Relaxed structures: Fm-3m YP(100) on Pnnm NiSb2(010)

5 cells of YP(100) on 4 of NiSb2(010), with [011] along [001]; the film is strained by +3.2% and −4.0% in the plane and +0.3% along its normal. The learned potential PET-MAD placed the film on the substrate, for up to three pairs of terminations. DFT then relaxed up to 6 Å on each side of the interface, with the rest of the substrate held and the rest of the film rigid, and the same atoms of each slab alone.

The interface (16 Ni, 25 P, 32 Sb and 25 Y atoms), relaxed in r2SCAN+rVV10:
98
Lattice="3.848 0 0 0 20.688 0 0 0 38.4" pbc="T T F"
Sb 3.846 3.718 6.686
Sb 3.846 8.89 6.686
Sb 3.846 14.062 6.686
Sb 3.846 19.234 6.686
Ni 1.922 2.536 7.791
Ni 1.922 7.708 7.791
Ni 1.922 12.88 7.791
Ni 1.922 18.052 7.791
Sb 0 0.966 8.318
Sb 0 6.138 8.318
Sb 0 11.31 8.318
Sb 0 16.482 8.318
Sb 1.923 3.743 9.914
Sb 1.923 8.915 9.914
Sb 1.923 14.087 9.914
Sb 1.923 19.259 9.914
Ni 3.847 0.005 10.76
Ni 3.847 5.177 10.76
Ni 3.847 10.349 10.76
Ni 3.847 15.521 10.76
Sb 1.924 1.45 11.633
Sb 1.924 6.621 11.633
Sb 1.924 11.793 11.633
Sb 1.924 16.965 11.633
Sb 0.002 4.058 13.003
Sb 0.001 9.225 13.019
Sb 0.001 14.393 13.032
Sb 0.001 19.589 13.019
Ni 1.926 2.616 13.86
Ni 1.926 7.765 13.872
Ni 1.925 12.928 13.91
Ni 1.926 18.147 13.874
Sb 0.002 1.187 14.741
Sb 0.002 6.328 14.738
Sb 0.002 16.706 14.745
Sb 0.002 11.478 14.779
Sb 1.927 3.665 16.212
Sb 1.927 8.815 16.224
Sb 1.927 14.096 16.263
Sb 1.928 19.241 16.25
Ni 0.004 0.067 16.932
Ni 0.004 5.147 16.949
Ni 0.004 15.521 16.907
Ni 0.003 10.224 16.971
Sb 1.929 1.324 17.898
Sb 1.928 6.362 17.865
Sb 1.927 11.459 17.92
Sb 1.928 16.756 17.961
P 1.931 2.956 20.304
Y 0.007 4.976 20.296
P 1.931 7.193 20.296
Y 0.007 9.281 20.256
Y 0.007 0.811 20.435
P 1.931 15.361 20.447
Y 0.007 17.487 20.439
P 1.931 19.503 20.427
P 1.931 11.336 20.452
Y 0.008 13.427 20.467
P 0.008 5.05 23.126
P 0.008 9.186 23.101
P 0.008 0.919 23.213
Y 1.932 2.962 23.186
Y 1.932 7.097 23.188
P 0.008 13.323 23.205
Y 1.932 15.42 23.243
P 0.008 17.46 23.221
Y 1.932 19.53 23.224
Y 1.932 11.254 23.255
Y 0.008 0.911 26.029
P 1.932 2.98 26.029
Y 0.008 5.048 26.029
P 1.932 7.117 26.029
Y 0.008 9.186 26.029
P 1.932 11.255 26.029
Y 0.008 13.324 26.029
P 1.932 15.393 26.029
Y 0.008 17.461 26.029
P 1.932 19.53 26.029
P 0.005 0.912 28.847
P 0.005 5.05 28.847
P 0.005 9.188 28.847
P 0.005 13.325 28.847
P 0.005 17.463 28.847
Y 1.931 2.98 28.875
Y 1.931 7.118 28.875
Y 1.931 11.255 28.875
Y 1.931 15.393 28.875
Y 1.931 19.531 28.875
Y 0.007 0.913 31.603
Y 0.007 5.051 31.603
Y 0.007 9.188 31.603
Y 0.007 13.326 31.603
Y 0.007 17.464 31.603
P 1.932 2.982 31.724
P 1.932 7.119 31.724
P 1.932 11.257 31.724
P 1.932 15.395 31.724
P 1.932 19.532 31.724

The strained slab of Fm-3m YP(100) alone (25 P and 25 Y atoms), relaxed in r2SCAN+rVV10:
50
Lattice="3.848 0 0 0 20.688 0 0 0 25.6" pbc="T T F"
P 1.939 2.997 7.091
P 1.939 7.135 7.091
P 1.939 11.273 7.091
P 1.939 15.41 7.091
P 1.939 19.548 7.091
Y 0.015 0.928 7.216
Y 0.015 5.066 7.216
Y 0.015 9.204 7.216
Y 0.015 13.341 7.216
Y 0.015 17.479 7.216
P 0.016 0.928 9.972
Y 1.94 2.997 9.955
P 0.016 5.066 9.972
Y 1.94 7.135 9.955
P 0.016 9.203 9.972
Y 1.94 11.272 9.955
P 0.016 13.341 9.972
Y 1.94 15.41 9.955
P 0.016 17.479 9.972
Y 1.94 19.547 9.955
Y 0.017 0.928 12.801
P 1.941 2.997 12.801
Y 0.017 5.065 12.801
P 1.941 7.134 12.801
Y 0.017 9.203 12.801
P 1.941 11.272 12.801
Y 0.017 13.341 12.801
P 1.941 15.409 12.801
Y 0.017 17.478 12.801
P 1.941 19.547 12.801
P 0.013 0.929 15.619
Y 1.94 2.997 15.647
P 0.013 5.067 15.619
Y 1.94 7.135 15.647
P 0.013 9.204 15.619
Y 1.94 11.272 15.647
P 0.013 13.342 15.619
Y 1.94 15.41 15.647
P 0.013 17.48 15.619
Y 1.94 19.547 15.647
Y 0.016 0.93 18.375
Y 0.016 5.068 18.375
Y 0.016 9.205 18.375
Y 0.016 13.343 18.375
Y 0.016 17.481 18.375
P 1.941 2.999 18.497
P 1.941 7.136 18.497
P 1.941 11.274 18.497
P 1.941 15.412 18.497
P 1.941 19.549 18.497
